Relaxed structures from a DFT study of these cases:
- an O vacancy with added N near the interface of amorphous HfO2 on amorphous InGa3Zn2O8
- an O vacancy near the interface of amorphous HfO2 on amorphous InGa3Zn2O8

They can include metastable forms and reference structures, such as a clean host or a free molecule. Learned potentials proposed many of the starting structures, and made any amorphous part.

A periodic cell (Ga30Hf40In10NO159Zn20, charge +1), relaxed in r2SCAN:
260
Lattice="11 0 0 0 11 0 0 0 25.96" pbc="T T T"
O 6.283 8.385 0.014
Ga 0.86 4.835 0.198
O 0.617 1.324 0.383
Ga 1.805 9.35 0.554
O 4.511 5.73 0.74
O 4.282 10.98 0.666
O 0.494 8.076 0.845
O 3.44 8.447 0.913
Zn 4.762 1.883 0.981
O 10.267 5.829 0.958
In 9.727 2.428 1.091
O 7.684 9.955 1.323
Zn 7.27 0.843 1.715
O 1.827 5.506 1.681
O 7.174 5.852 1.703
Zn 7.074 7.956 1.778
In 9.79 9.798 1.817
O 1.05 10.367 1.943
Ga 1.401 1.292 2.126
O 6.213 2.61 2.146
Zn 5.702 4.564 2.071
Ga 4.498 9.763 2.094
O 3.156 2.024 2.178
Ga 0.508 6.77 2.275
O 9.005 7.778 2.332
O 0.586 3.033 2.383
O 9.331 0.843 2.464
Ga 8.89 5.599 2.523
In 3.468 6.758 2.461
O 8.888 3.712 2.556
Zn 2.626 3.836 2.7
O 5.232 8.07 2.859
O 5.774 0.051 2.986
O 1.712 7.849 3.163
O 4.24 4.888 3.379
O 3.352 10.158 3.489
Zn 7.544 2.855 3.63
O 10.58 5.799 3.566
Zn 4.057 1.008 3.698
Ga 1.51 9.659 3.728
Ga 0.159 4.068 3.887
O 10.305 9.627 3.979
O 1.171 0.756 4.063
O 8.157 6.04 4.279
In 10.081 0.786 4.491
In 9.052 7.938 4.486
Ga 6.742 10.638 4.474
O 1.892 4.266 4.571
Ga 5.448 7.865 4.713
O 7.096 8.874 4.704
O 8.017 0.965 4.932
O 3.477 6.893 4.871
O 10.234 2.957 5.027
O 6.616 3.529 5.129
Ga 3.466 5.041 5.162
O 3.687 1.973 5.262
Ga 7.21 5.179 5.548
O 1.626 9.33 5.593
O 5.884 6.418 5.726
O 5.87 0.235 5.986
In 1.903 1.246 6.006
Ga 2.758 8.025 6.108
Zn 5.061 2.888 6.18
O 4.572 8.686 6.348
O 10.806 0.32 6.542
O 9.735 7.891 6.451
Zn 0.007 9.313 6.658
Ga 7.457 1.109 6.759
Ga 10.433 3.385 6.796
O 4.067 4.517 6.844
Ga 4.738 10.375 7.117
O 1.044 2.638 7.318
O 10.528 5.132 7.288
O 7.944 5.181 7.265
O 3.036 0.034 7.393
Zn 5.645 7.224 7.418
O 6.301 2.301 7.597
O 9.074 2.303 7.565
Ga 9.121 6.604 7.612
O 2.03 7.42 7.687
O 8.303 10.751 7.782
Ga 9.931 0.612 8.194
Zn 0.938 5.866 8.237
O 7.404 7.632 8.226
O 0.384 9.821 8.646
O 5.767 10.387 8.635
In 7.684 3.604 8.663
Ga 4.206 4.665 8.766
Ga 7.449 9.405 8.841
O 4.543 6.669 8.907
Ga 2.186 10.345 8.88
Zn 1.771 2.653 9.016
Zn 5.466 1.554 9.203
O 3.777 2.857 9.154
O 10.203 6.892 9.204
Ga 2.84 7.396 9.418
O 6.008 4.634 9.531
O 3.448 9.181 9.548
O 2.37 5.456 9.568
O 1.945 0.772 9.973
O 9.919 1.004 10.024
Ga 10.717 8.68 9.993
O 7.168 2.074 10.127
O 8.944 9.335 10.114
In 6.348 6.626 10.175
O 8.864 4.153 10.44
O 6.431 8.806 10.481
O 1.34 7.829 10.581
Ga 4.878 9.877 10.615
Ga 9.573 5.866 10.679
O 4.837 0.7 10.783
O 1.176 3.145 10.774
Ga 8.32 0.914 10.991
Zn 0.482 0.422 11.133
In 3.3 2.001 11.204
O 8.168 6.855 11.191
Ga 1.863 4.847 11.38
Zn 7.351 3.509 11.58
O 3.543 4.04 11.668
O 10.99 5.304 11.682
Ga 7.966 8.805 11.671
O 0.071 9.591 11.835
O 5.194 6.628 11.938
In 10.353 3.113 12.058
O 7.673 10.683 12.195
O 4.503 9.333 12.34
O 8.454 2.062 12.484
Ga 4.771 4.99 12.544
Ga 1.143 8.044 12.475
O 0.078 1.262 12.841
O 2.111 6.326 12.796
O 2.912 0.957 12.957
N 6.334 4.059 13.015
Zn 5.715 8.073 13.187
O 1.287 3.706 13.378
O 10.599 7.412 13.393
O 7.613 8.264 13.375
Zn 10.392 10.394 13.466
Zn 3.485 10.203 13.626
O 9.701 4.206 13.798
Hf 0.25 5.522 13.868
O 2.123 8.635 14.025
Hf 7.449 0.816 14.074
Hf 1.647 1.937 14.132
O 4.279 5.264 14.371
Zn 8.96 7.509 14.543
O 5.764 2.052 14.688
Hf 3.177 6.952 14.696
O 8.927 10.675 14.726
O 4.92 7.98 14.95
Hf 5.632 4.017 15.147
O 0.502 10.728 15.055
O 8.521 2.141 15.324
O 6.126 10.637 15.254
O 1.655 5.708 15.352
O 3.143 2.527 15.498
O 3.271 10.62 15.51
O 7.246 5.071 15.624
O 10.05 5.967 15.598
O 0.535 2.087 15.82
Hf 9.074 4.126 15.786
Hf 9.966 0.842 16.11
Hf 4.611 0.978 16.117
O 7.966 7.92 16.144
Hf 1.562 9.453 16.171
Hf 6.169 8.869 16.425
O 2.723 7.695 16.592
O 10.991 8.104 16.714
O 10.938 4.098 17.002
O 5.365 3.959 17.114
Hf 0.662 6.193 17.073
Hf 1.859 2.99 17.175
O 5.484 7.192 17.549
O 10.101 10.383 17.511
O 5.953 1.209 17.615
O 8.421 4.272 17.712
Hf 9.132 8.498 17.754
O 3.492 1.841 17.887
O 9.533 1.831 17.881
Hf 6.831 5.623 17.857
O 4.923 9.725 17.894
O 7.476 9.691 17.914
O 2.127 10.12 17.898
O 2.163 4.838 18.006
Hf 3.684 8.078 18.44
O 1.05 1.828 18.613
O 8.226 6.851 18.688
Hf 5.268 2.819 18.846
Hf 10.061 3.645 18.884
O 10.739 5.758 18.889
O 1.658 7.517 18.985
Hf 6.408 10.935 19.229
Hf 10.063 0.424 19.267
Hf 2.663 0.503 19.337
O 6.083 4.749 19.474
O 10.134 8.429 19.551
O 3.842 6.446 19.672
O 6.92 2.078 19.808
Hf 1.781 5.629 19.927
O 4.623 0.931 19.998
O 3.257 9.419 20.089
O 8.358 10.798 20.124
O 8.848 4.523 20.247
O 0.765 10.785 20.183
O 0.714 3.922 20.333
O 4.157 3.438 20.444
Hf 9.462 6.495 20.449
O 9.844 2.091 20.465
Hf 0.963 8.77 20.518
O 6.133 9.74 20.932
O 2.352 1.6 21.152
Hf 4.738 5.317 21.199
Hf 7.619 3.256 21.287
O 0.408 6.786 21.266
O 8.052 7.68 21.32
Hf 0.548 2.304 21.531
O 2.657 5.593 21.751
Hf 8.098 9.623 21.814
Hf 4.363 9.04 21.869
O 10.261 9.466 21.938
Hf 4.196 2.007 22.02
O 6.637 4.892 22.007
O 5.291 7.175 22.02
O 2.278 8.435 22.153
O 6.218 2.138 22.503
O 9.14 5.706 22.465
O 4.218 10.956 22.525
O 8.696 2.808 22.943
O 4.234 3.97 22.912
Hf 7.236 6.668 22.947
O 0.47 3.477 23.134
Hf 1.625 6.758 23.083
O 0.417 0.933 23.232
O 7.191 8.702 23.495
O 8.66 10.762 23.493
Hf 10.655 10.149 23.745
Hf 9.649 4.375 23.878
O 3.163 1.71 24.027
O 0.321 8.198 23.973
O 4.273 8.915 24.02
Hf 7.095 2.192 24.401
O 3.095 6.354 24.414
O 0.308 5.785 24.523
O 5.788 5.958 24.471
Hf 3.915 10.853 24.561
O 6.06 0.306 24.686
Hf 1.259 2.17 24.667
O 8.473 6.563 24.731
Hf 4.132 4.473 24.798
O 1.913 10.288 24.955
O 8.026 3.915 25.069
Hf 7.487 9.955 25.145
O 5.419 2.997 25.406
Hf 10.182 7.348 25.399
Hf 4.627 7.448 25.358
O 10.665 3.488 25.53
O 2.323 3.811 25.484
O 9.588 9.409 25.508
Zn 7.195 5.471 25.805
O 8.191 1.265 25.895

A periodic cell (Ga30Hf40In10NO159Zn20, charge +1), relaxed in r2SCAN:
260
Lattice="11 0 0 0 11 0 0 0 25.96" pbc="T T T"
O 6.308 8.378 0.022
Ga 0.868 4.84 0.204
O 0.626 1.312 0.358
Ga 1.821 9.344 0.555
O 4.514 5.737 0.739
O 4.283 10.979 0.667
O 0.582 8.006 0.795
O 10.27 5.826 0.949
O 3.464 8.456 0.919
Zn 4.764 1.881 0.999
In 9.718 2.433 1.082
O 7.686 9.957 1.354
Zn 7.273 0.852 1.745
O 1.835 5.497 1.69
O 7.179 5.871 1.727
Zn 7.077 7.973 1.817
In 9.777 9.819 1.848
O 1.025 10.347 1.934
Ga 1.392 1.284 2.118
Zn 5.716 4.57 2.1
Ga 4.503 9.77 2.109
O 3.149 2.018 2.181
O 6.214 2.615 2.157
Ga 0.51 6.767 2.272
O 9.046 7.779 2.346
O 0.582 3.024 2.362
O 9.338 0.864 2.478
O 8.889 3.721 2.546
Ga 8.894 5.606 2.541
In 3.469 6.77 2.467
Zn 2.633 3.835 2.694
O 5.232 8.075 2.882
O 5.761 0.055 3.009
O 1.705 7.849 3.168
O 4.237 4.905 3.383
O 3.334 10.16 3.485
Zn 7.564 2.865 3.638
O 10.587 5.794 3.559
Zn 4.041 1.008 3.709
Ga 1.496 9.657 3.736
Ga 0.158 4.061 3.861
O 10.308 9.641 4.005
O 1.173 0.753 4.061
O 8.185 6.035 4.32
In 10.088 0.805 4.513
In 9.062 7.943 4.502
Ga 6.745 10.648 4.491
O 1.887 4.272 4.552
Ga 5.457 7.874 4.74
O 7.107 8.882 4.697
O 8.02 0.978 4.941
O 3.487 6.917 4.889
O 10.202 2.98 5.002
O 6.602 3.563 5.103
Ga 3.442 5.062 5.152
O 3.691 1.95 5.288
Ga 7.216 5.183 5.583
O 1.622 9.327 5.604
O 5.914 6.442 5.759
O 5.895 0.227 6.02
In 1.92 1.194 6.03
Ga 2.792 8.062 6.136
Zn 5.064 2.905 6.166
O 4.606 8.684 6.386
O 9.705 7.914 6.481
O 10.834 0.333 6.564
Zn 0 9.328 6.674
Ga 7.476 1.109 6.778
Ga 10.452 3.42 6.761
O 4.063 4.55 6.826
O 1.066 2.683 7.238
Ga 4.776 10.372 7.166
O 10.506 5.167 7.278
O 7.872 5.204 7.356
O 3.053 10.976 7.423
Zn 5.667 7.186 7.472
O 9.13 2.305 7.552
O 6.337 2.352 7.563
Ga 9.086 6.628 7.645
O 2.126 7.462 7.745
O 8.347 10.765 7.791
Ga 9.965 0.628 8.238
Zn 0.904 5.985 8.212
O 7.387 7.651 8.332
O 0.418 9.817 8.64
In 7.777 3.553 8.688
Ga 4.007 4.635 8.732
O 5.799 10.38 8.676
Ga 7.485 9.454 8.886
Ga 2.221 10.314 8.932
Zn 1.598 2.591 8.994
O 4.622 6.575 8.988
O 3.584 2.837 9.05
Zn 5.479 1.692 9.186
O 10.224 6.928 9.189
Ga 2.917 7.412 9.498
O 5.763 4.17 9.611
O 2.348 5.492 9.552
O 3.512 9.203 9.685
O 1.899 0.76 9.973
O 7.3 1.954 10.028
Ga 10.745 8.713 10.001
O 10.007 1.045 10.082
O 8.992 9.376 10.11
O 8.996 4.139 10.366
In 6.336 6.84 10.354
Ga 9.579 5.877 10.641
O 1.369 7.866 10.592
O 6.523 8.961 10.601
O 4.851 0.849 10.747
O 1.109 3.171 10.74
Ga 4.945 10.02 10.695
N 6.132 4.774 10.934
Ga 8.392 0.916 11.028
In 3.249 2.059 11.109
O 8.265 6.938 11.236
Zn 0.553 0.431 11.28
Ga 1.808 4.87 11.344
Zn 7.319 3.485 11.599
O 3.448 4.051 11.7
O 0.002 5.388 11.657
Ga 8.097 8.816 11.75
O 4.851 7.003 11.936
O 0.063 9.599 11.862
In 10.332 3.123 11.976
Ga 4.711 5.219 12.237
O 8.077 10.662 12.327
Ga 1.13 8.075 12.487
O 4.81 9.771 12.517
O 8.151 2.128 12.552
O 2.697 0.993 12.806
O 2.072 6.335 12.781
O 10.922 1.307 12.931
Zn 5.709 8.238 13.252
O 1.18 3.707 13.368
O 7.626 8.252 13.437
Zn 10.171 10.405 13.444
O 10.623 7.46 13.457
O 9.58 4.261 13.602
Zn 3.394 10.318 13.565
Hf 0.2 5.522 13.822
O 2.215 8.652 13.976
Hf 7.384 0.803 14.135
O 4.348 5.217 14.091
Hf 1.661 1.995 14.158
Hf 3.182 6.896 14.593
Zn 8.991 7.539 14.596
O 5.63 1.892 14.808
O 6.917 4.545 14.932
O 8.773 10.626 14.884
O 4.936 7.856 14.991
O 0.278 10.521 15.063
O 8.519 2.091 15.307
Hf 5.091 3.766 15.282
O 1.642 5.714 15.288
O 6.112 10.474 15.26
O 3 10.891 15.397
O 3.072 2.899 15.47
Hf 8.722 4.126 15.476
O 9.985 5.858 15.532
O 0.623 1.904 15.876
Hf 9.935 0.794 16.127
Hf 1.531 9.422 16.122
Hf 4.7 0.547 16.299
O 7.971 7.731 16.253
Hf 6.196 8.723 16.4
O 2.686 7.683 16.533
O 10.919 8.064 16.729
O 10.972 4.036 16.996
Hf 0.579 6.12 16.991
Hf 1.825 2.988 17.21
O 5.318 4.09 17.195
O 8.297 4.431 17.454
O 4.742 9.798 17.494
O 10.017 10.39 17.595
O 6.028 1.217 17.692
O 5.444 7.233 17.654
Hf 9.111 8.503 17.826
O 3.5 1.807 17.86
O 9.493 1.858 17.886
O 2.11 10.085 17.871
O 2.139 4.876 17.978
Hf 6.772 5.684 18.048
O 7.375 9.64 17.981
Hf 3.595 8.109 18.401
O 1.034 1.755 18.653
Hf 9.966 3.695 18.774
O 10.67 5.806 18.828
O 8.14 6.912 18.825
Hf 5.25 2.806 18.871
O 1.637 7.572 19.024
Hf 6.548 0.031 19.341
Hf 2.673 0.479 19.339
Hf 10.142 0.509 19.285
O 6.037 4.754 19.573
O 10.096 8.411 19.605
O 3.793 6.448 19.669
O 6.945 2.129 19.856
Hf 1.76 5.67 19.889
O 4.663 0.94 19.996
O 3.403 9.451 20.024
O 8.713 4.551 20.089
O 0.654 3.958 20.23
O 0.805 10.753 20.196
O 8.439 10.842 20.181
O 9.826 2.163 20.485
O 4.139 3.426 20.455
Hf 9.446 6.463 20.46
Hf 0.894 8.762 20.565
O 6.203 9.779 20.976
O 2.354 1.62 21.136
Hf 4.687 5.318 21.229
Hf 7.652 3.298 21.349
O 0.382 6.768 21.284
O 8.113 7.679 21.4
Hf 0.563 2.392 21.503
O 2.613 5.557 21.735
Hf 4.394 9.048 21.853
Hf 8.152 9.626 21.873
Hf 4.196 2.012 22.039
O 5.306 7.18 22.01
O 10.303 9.48 21.976
O 6.599 4.888 22.051
O 2.312 8.415 22.099
O 9.097 5.561 22.384
O 6.219 2.151 22.513
O 4.214 10.957 22.517
O 4.213 3.977 22.928
O 8.684 2.803 23.013
Hf 7.235 6.651 22.954
O 0.468 3.515 23.123
Hf 1.64 6.749 23.083
O 0.429 0.958 23.212
O 7.235 8.693 23.537
O 8.704 10.758 23.536
Hf 10.706 10.173 23.787
Hf 9.624 4.401 23.935
O 3.167 1.704 24.026
O 0.34 8.199 23.966
O 4.289 8.916 24.011
Hf 7.091 2.187 24.428
O 3.121 6.362 24.395
O 0.323 5.786 24.517
O 5.812 5.967 24.49
Hf 3.925 10.85 24.561
O 6.063 0.294 24.68
Hf 1.26 2.185 24.652
O 8.545 6.453 24.672
Hf 4.139 4.483 24.823
O 1.91 10.273 24.943
O 8.029 3.886 25.152
Hf 7.505 9.968 25.184
O 5.409 2.991 25.415
Hf 10.207 7.356 25.401
Hf 4.65 7.462 25.367
O 10.682 3.485 25.531
O 2.331 3.819 25.484
O 9.618 9.398 25.545
Zn 7.208 5.477 25.831
O 8.189 1.234 25.9

A periodic cell (Ga30Hf40In10NO159Zn20, charge +1), relaxed in r2SCAN:
260
Lattice="11 0 0 0 11 0 0 0 25.96" pbc="T T T"
O 6.275 8.398 0.01
Ga 0.852 4.862 0.186
O 0.621 1.343 0.37
Ga 1.801 9.361 0.542
O 4.505 5.744 0.727
O 4.268 10.984 0.661
O 0.511 8.068 0.835
O 3.434 8.453 0.918
Zn 4.755 1.888 0.968
O 10.259 5.842 0.953
In 9.734 2.432 1.086
O 7.682 9.965 1.326
Zn 7.272 0.852 1.717
O 1.816 5.509 1.684
O 7.164 5.853 1.697
Zn 7.059 7.963 1.785
In 9.774 9.804 1.824
O 1.031 10.368 1.932
Ga 1.393 1.287 2.121
O 6.199 2.606 2.135
Zn 5.691 4.567 2.054
Ga 4.484 9.759 2.094
O 3.146 2.021 2.174
Ga 0.492 6.772 2.277
O 9.009 7.775 2.336
O 0.582 3.026 2.39
O 9.335 0.851 2.469
O 8.886 3.715 2.545
Ga 8.877 5.601 2.515
In 3.457 6.754 2.46
Zn 2.606 3.834 2.694
O 5.218 8.055 2.877
O 5.758 0.034 2.985
O 1.694 7.841 3.183
O 4.232 4.872 3.373
O 3.329 10.154 3.482
Zn 7.531 2.871 3.604
O 10.564 5.792 3.567
Zn 4.055 1.004 3.682
Ga 1.487 9.655 3.723
Ga 0.142 4.058 3.892
O 10.308 9.614 3.988
O 1.155 0.732 4.065
O 8.133 6.027 4.28
In 10.068 0.77 4.5
In 9.06 7.912 4.487
Ga 6.725 10.589 4.459
O 1.879 4.268 4.571
Ga 5.46 7.81 4.729
O 7.095 8.83 4.705
O 8.004 0.902 4.938
O 3.478 6.864 4.871
O 10.213 2.928 5.016
O 6.61 3.505 5.118
Ga 3.466 5.007 5.161
O 3.683 1.935 5.266
Ga 7.211 5.146 5.557
O 1.631 9.342 5.609
O 5.876 6.374 5.769
O 5.85 0.155 5.987
In 1.92 1.15 6
Ga 2.76 8.018 6.084
Zn 5.067 2.842 6.171
O 4.574 8.618 6.385
O 9.733 7.861 6.46
O 10.793 0.281 6.579
Ga 7.428 1.027 6.745
Zn 0 9.288 6.678
Ga 10.455 3.322 6.787
O 4.069 4.477 6.855
Ga 4.751 10.299 7.147
O 10.513 5.092 7.206
O 1.093 2.607 7.26
O 7.942 5.13 7.276
O 3.059 10.988 7.444
Zn 5.601 7.136 7.479
O 6.301 2.232 7.578
O 9.09 2.262 7.57
Ga 9.118 6.558 7.607
O 2.058 7.395 7.675
O 8.282 10.68 7.777
Zn 0.963 5.825 8.053
Ga 9.873 0.577 8.21
O 7.385 7.55 8.257
In 7.697 3.534 8.653
O 0.413 9.76 8.684
O 5.785 10.286 8.667
Ga 4.193 4.559 8.771
Ga 7.458 9.32 8.86
Ga 2.205 10.271 8.919
Zn 1.805 2.442 8.964
O 4.536 6.594 9.038
Zn 5.471 1.402 9.184
O 3.783 2.735 9.177
O 10.235 6.849 9.176
O 2.321 5.336 9.421
Ga 2.813 7.322 9.423
O 6.005 4.559 9.505
O 3.456 9.102 9.584
O 1.986 0.693 10.037
O 9.799 0.925 10.044
Ga 10.737 8.623 10.022
O 7.094 2.066 10.106
O 8.948 9.243 10.116
In 6.394 6.498 10.229
O 0.788 3.006 10.526
O 8.831 4.15 10.452
Ga 9.609 5.829 10.644
O 1.371 7.751 10.63
O 6.42 8.664 10.559
Ga 4.867 9.725 10.709
O 4.923 0.548 10.859
Ga 8.199 0.94 11.028
Ga 1.645 4.54 11.033
Zn 0.413 0.456 11.097
In 3.408 1.851 11.238
O 8.213 6.804 11.205
Zn 7.012 3.575 11.528
O 3.347 3.949 11.53
O 0.08 5.34 11.64
Ga 8.009 8.746 11.696
O 0.107 9.58 11.844
In 10.122 3.112 12.007
O 5.559 6.076 12.244
O 7.726 10.637 12.223
O 4.474 9.066 12.397
O 8.146 2.167 12.501
Ga 1.216 8.065 12.505
O 10.882 1.281 12.78
N 5.986 4.617 12.761
Ga 3.985 5.089 12.762
O 2.819 0.853 12.947
O 2.453 6.336 12.895
O 1.302 3.644 13.254
Zn 5.829 7.965 13.29
O 10.725 7.331 13.359
O 7.713 8.196 13.409
Zn 10.34 10.394 13.443
Zn 3.542 10.133 13.659
O 9.729 4.226 13.764
Hf 0.349 5.458 13.827
Hf 7.4 0.832 14.087
Hf 1.496 1.856 14.082
O 2.091 8.659 14.108
O 5.714 2.147 14.574
O 4.213 5.264 14.617
Zn 8.942 7.314 14.593
O 8.932 10.708 14.735
Hf 3.205 7.037 14.854
Hf 5.823 4.133 14.968
O 4.967 8.007 15.005
O 0.571 10.916 15.012
O 6.091 10.689 15.239
O 8.423 2.167 15.324
O 1.667 5.698 15.379
O 2.943 2.425 15.455
O 7.425 5.139 15.514
O 3.331 10.601 15.544
O 10.106 5.957 15.56
O 0.274 2.338 15.676
Hf 9.194 4.08 15.805
Hf 4.578 1.096 16.047
Hf 9.928 0.903 16.095
O 7.937 7.908 16.19
Hf 1.511 9.557 16.203
Hf 6.189 8.943 16.484
O 2.66 7.771 16.666
O 10.972 8.142 16.671
O 5.479 4.007 16.954
Hf 1.81 3.071 17.112
O 10.962 4.185 17.077
Hf 0.676 6.25 17.078
O 5.474 7.247 17.541
O 10.259 10.429 17.459
O 5.908 1.254 17.564
O 8.453 4.327 17.681
Hf 9.156 8.556 17.738
Hf 6.872 5.703 17.767
O 9.489 1.863 17.869
O 3.496 1.987 17.86
O 7.565 9.837 17.854
O 2.188 10.176 17.902
O 2.186 4.893 18.007
O 5.003 9.738 18.014
O 1.038 1.847 18.494
Hf 3.681 8.151 18.483
Hf 5.286 2.922 18.749
O 8.251 6.916 18.678
Hf 10.047 3.689 18.906
O 10.745 5.827 18.905
O 1.644 7.588 19.013
Hf 6.398 0.011 19.221
Hf 10.056 0.445 19.242
Hf 2.67 0.597 19.305
O 6.064 4.852 19.364
O 10.131 8.528 19.541
O 3.828 6.517 19.679
O 6.912 2.155 19.754
Hf 1.765 5.681 19.923
O 4.622 0.99 19.969
O 3.24 9.485 20.114
O 8.353 10.862 20.132
O 8.836 4.571 20.245
O 0.773 10.864 20.166
O 0.712 3.948 20.311
O 9.86 2.12 20.436
O 4.217 3.49 20.41
Hf 9.457 6.548 20.446
Hf 0.964 8.842 20.541
O 6.138 9.808 20.936
O 2.356 1.684 21.115
Hf 4.736 5.367 21.167
Hf 7.607 3.288 21.277
O 0.396 6.842 21.271
O 8.054 7.734 21.316
Hf 0.541 2.333 21.534
O 2.649 5.626 21.739
Hf 8.094 9.675 21.816
Hf 4.366 9.09 21.872
O 10.274 9.524 21.936
Hf 4.21 2.055 21.986
O 6.633 4.935 21.954
O 5.295 7.221 22.01
O 2.278 8.474 22.165
O 4.213 0.007 22.517
O 6.228 2.164 22.485
O 9.129 5.746 22.458
O 8.704 2.84 22.919
O 4.237 4.003 22.887
Hf 7.231 6.709 22.938
O 0.467 3.514 23.126
Hf 1.62 6.792 23.079
O 0.426 0.964 23.221
O 7.193 8.735 23.492
O 8.661 10.794 23.504
Hf 10.659 10.183 23.756
Hf 9.642 4.411 23.869
O 3.159 1.749 24.021
O 0.307 8.226 23.968
O 4.274 8.953 24.017
Hf 7.102 2.211 24.396
O 3.092 6.379 24.402
O 0.301 5.813 24.515
O 5.782 5.982 24.453
Hf 3.911 10.892 24.555
O 6.057 0.33 24.687
Hf 1.258 2.207 24.661
O 8.466 6.589 24.727
Hf 4.131 4.494 24.78
O 1.907 10.305 24.945
O 8.011 3.945 25.04
Hf 7.482 9.975 25.157
Hf 4.622 7.472 25.349
O 5.415 3.014 25.394
Hf 10.176 7.374 25.399
O 10.656 3.512 25.523
O 2.318 3.846 25.473
O 9.588 9.431 25.515
Zn 7.185 5.498 25.796
O 8.195 1.294 25.888
